Relaxed surfaces of MgCu2Cs2I3Br3 (P21/m)

Miller indices refer to the conventional cell with roughly a = 7.9 Å, b = 6.4 Å, c = 14.9 Å, beta = 94.5°. A slab's termination, or an adsorbate's site, needn't be the most stable one. Unless it was free, the lattice is the bulk crystal's, which may come from another functional.

A (101) slab (12 Br, 8 Cs, 8 Cu, 12 I and 4 Mg atoms), relaxed in r2SCAN+rVV10:
44
Lattice="6.3918 0 0 0 17.2189 0 0 0 27.7719" pbc="T T F"
I 1.598 9.99 8.405
Cs 4.794 7.722 8.527
I 4.794 12.829 8.603
Br 4.794 4.013 8.668
Cs 4.794 0.33 9.037
I 1.598 15.49 9.333
Br 1.598 5.979 9.577
Br 1.598 2.258 9.817
Cu 0.25 11.475 10.061
Cu 2.946 11.475 10.061
Cu 3.438 13.958 10.524
Cu 6.15 13.958 10.524
Mg 0.011 4.169 10.743
Mg 3.185 4.169 10.743
I 4.794 10.075 11.44
Br 4.794 6.045 11.741
Br 4.794 2.386 12.012
I 1.598 12.576 12.02
I 4.794 15.329 12.286
Cs 1.598 8.143 12.632
Br 1.598 4.322 12.85
Cs 1.598 0.401 13.019
Cs 4.794 12.256 14.753
Br 4.794 8.335 14.922
Cs 4.794 4.514 15.14
I 1.598 14.547 15.486
I 4.794 0.082 15.752
Br 1.598 10.272 15.76
Br 1.598 6.613 16.031
I 1.598 2.582 16.331
Mg 3.207 8.489 17.029
Mg 6.381 8.489 17.029
Cu 0.242 15.918 17.248
Cu 2.954 15.918 17.248
Cu 3.446 1.183 17.711
Cu 6.142 1.183 17.711
Br 4.794 10.399 17.955
Br 4.794 6.678 18.195
I 4.794 14.386 18.438
Cs 1.598 12.327 18.735
Br 1.598 8.644 19.104
Cs 1.598 4.936 19.245
I 1.598 17.048 19.169
I 4.794 2.668 19.367

A (001) slab (6 Br, 4 Cs, 4 Cu, 6 I and 2 Mg atoms), relaxed in r2SCAN+rVV10 with the first 8 atoms held:
22
Lattice="6.3918 0 0 0 8.0761 0 0 0 28.465" pbc="T T F"
Cs 4.794 0.864 12.465
Br 4.794 4.869 12.505
I 1.598 0.757 14.629
Cs 1.598 4.77 14.668
I 4.794 3.065 16.344
I 4.794 6.819 16.304
Cu 3.383 0.926 16.594
Cu 6.204 0.926 16.594
Br 1.598 4.866 8.243
Cs 1.598 0.811 8.58
Br 4.794 2.967 9.319
Br 4.794 6.775 9.325
Mg 3.201 4.867 10.323
Mg 6.387 4.867 10.323
Br 1.598 3.012 11.419
Br 1.598 6.693 11.431
Cu 3.42 7.304 18.534
Cu 6.168 7.304 18.534
I 1.598 1.243 18.582
I 1.598 5.344 18.595
Cs 4.794 3.567 19.986
I 4.794 7.54 20.709

A (102) slab (18 Br, 12 Cs, 12 Cu, 18 I and 6 Mg atoms), relaxed in r2SCAN+rVV10 with the first 36 atoms held:
66
Lattice="6.3918 0 0 0 22.7773 0 0 0 32.6638" pbc="T T F"
Cu 3.383 17.724 12.571
Cu 6.204 17.724 12.571
Cu 0.187 15.206 12.757
Cu 3.009 15.206 12.757
Br 4.794 7.428 13.228
Br 1.598 9.574 13.493
Cs 1.598 21.931 13.463
I 4.794 19.552 13.709
Cs 4.794 3.787 14.343
I 1.598 16.732 14.345
I 4.794 14.112 14.398
Br 1.598 6.136 14.81
Mg 0 8.233 15.183
Mg 3.196 8.233 15.183
Br 4.794 10.33 15.555
I 1.598 2.353 15.968
Cs 1.598 12.679 16.022
I 4.794 22.511 16.02
I 1.598 19.691 16.656
Br 4.794 6.891 16.872
Cs 4.794 17.312 16.902
Br 1.598 9.037 17.137
Cu 3.383 1.259 17.609
Cu 6.204 1.259 17.609
Cu 0.187 21.518 17.795
Cu 3.009 21.518 17.795
Br 4.794 13.74 18.266
Cs 1.598 5.465 18.501
Br 1.598 15.886 18.531
I 4.794 3.087 18.747
I 1.598 0.266 19.383
Cs 4.794 10.099 19.381
I 4.794 20.424 19.436
Br 1.598 12.448 19.848
Mg 0 14.545 20.221
Mg 3.196 14.545 20.221
Br 4.794 1.383 8.377
Br 1.598 3.576 8.707
Cs 4.794 20.8 9.837
Br 1.598 0.038 9.96
Mg 0.007 2.185 10.22
Mg 3.189 2.185 10.22
Br 4.794 4.321 10.732
I 1.598 18.832 10.912
I 4.794 16.132 10.991
Cs 1.598 6.184 11.189
I 1.598 13.33 11.573
Br 4.794 0.861 12.038
Cs 4.794 11.203 12.098
Br 1.598 2.849 12.285
Br 4.794 16.65 20.522
Cs 1.598 18.698 20.613
I 1.598 8.618 21.024
I 4.794 6.055 21.28
I 1.598 3.441 21.817
Br 4.794 13.163 21.838
Cs 4.794 1.491 22.066
Br 1.598 15.312 22.161
Cu 3.424 7.643 22.815
Cu 6.164 7.643 22.815
Cu 0.225 5.138 23.273
Cu 2.971 5.138 23.273
Cs 1.598 11.64 23.329
I 4.794 9.599 23.88
I 1.598 6.894 24.61
I 4.794 4.034 24.777

A (103) slab (18 Br, 12 Cs, 12 Cu, 18 I and 6 Mg atoms), relaxed in r2SCAN+rVV10 with the first 28 atoms held:
66
Lattice="6.3918 0 0 0 29.5223 0 0 0 28.3742" pbc="T T F"
I 1.598 9.102 12.077
Br 1.598 15.888 12.089
Br 4.794 13.728 12.194
Br 1.598 22.874 12.293
Br 4.794 20.714 12.398
I 4.794 27.5 12.41
I 4.794 6.53 12.576
I 1.598 3.859 13.683
Cu 3.383 8.304 13.881
Cu 6.204 8.304 13.881
Cs 1.598 12.601 14.042
Cs 4.794 17.316 14.119
Br 1.598 19.711 14.178
Mg 0 21.84 14.187
Mg 3.196 21.84 14.187
Br 4.794 23.97 14.196
Cs 4.794 1.558 14.332
Cs 1.598 26.364 14.256
Cu 0.187 5.854 14.494
Cu 3.009 5.854 14.494
I 4.794 10.299 14.691
I 1.598 7.629 15.798
I 1.598 16.181 15.964
Br 1.598 22.967 15.976
Br 4.794 20.807 16.081
Br 1.598 0.43 16.18
I 4.794 5.057 16.297
Br 4.794 27.793 16.286
I 1.598 1.873 7.921
Br 4.794 13.786 8.504
Br 1.598 15.995 8.489
I 4.794 28.606 8.572
Cu 3.425 1.053 9.589
Cu 6.163 1.053 9.589
I 1.598 26.079 9.725
Cs 1.598 4.885 10.134
Mg 0.005 14.855 10.208
Mg 3.191 14.855 10.208
Br 1.598 12.699 10.311
Br 4.794 17.044 10.431
Cs 4.794 10.72 10.519
Cs 1.598 19.006 10.532
Cu 0.215 28.185 10.477
Cu 2.981 28.185 10.477
Cs 4.794 24.264 10.616
I 4.794 2.979 10.718
I 1.598 0.476 11.706
I 4.794 13.683 16.668
I 1.598 11.179 17.656
Cs 1.598 19.416 17.758
Cs 4.794 24.675 17.842
Cs 1.598 3.438 17.855
Cu 3.411 15.495 17.897
Cu 6.177 15.495 17.897
Br 1.598 26.636 17.944
Br 4.794 1.459 18.064
Cs 4.794 9.273 18.24
Mg 3.201 28.826 18.166
Mg 6.387 28.826 18.166
I 4.794 17.602 18.649
Cu 0.229 13.105 18.785
Cu 2.967 13.105 18.785
I 1.598 15.074 19.802
Br 1.598 0.372 19.87
Br 4.794 27.686 19.885
I 4.794 12.285 20.453
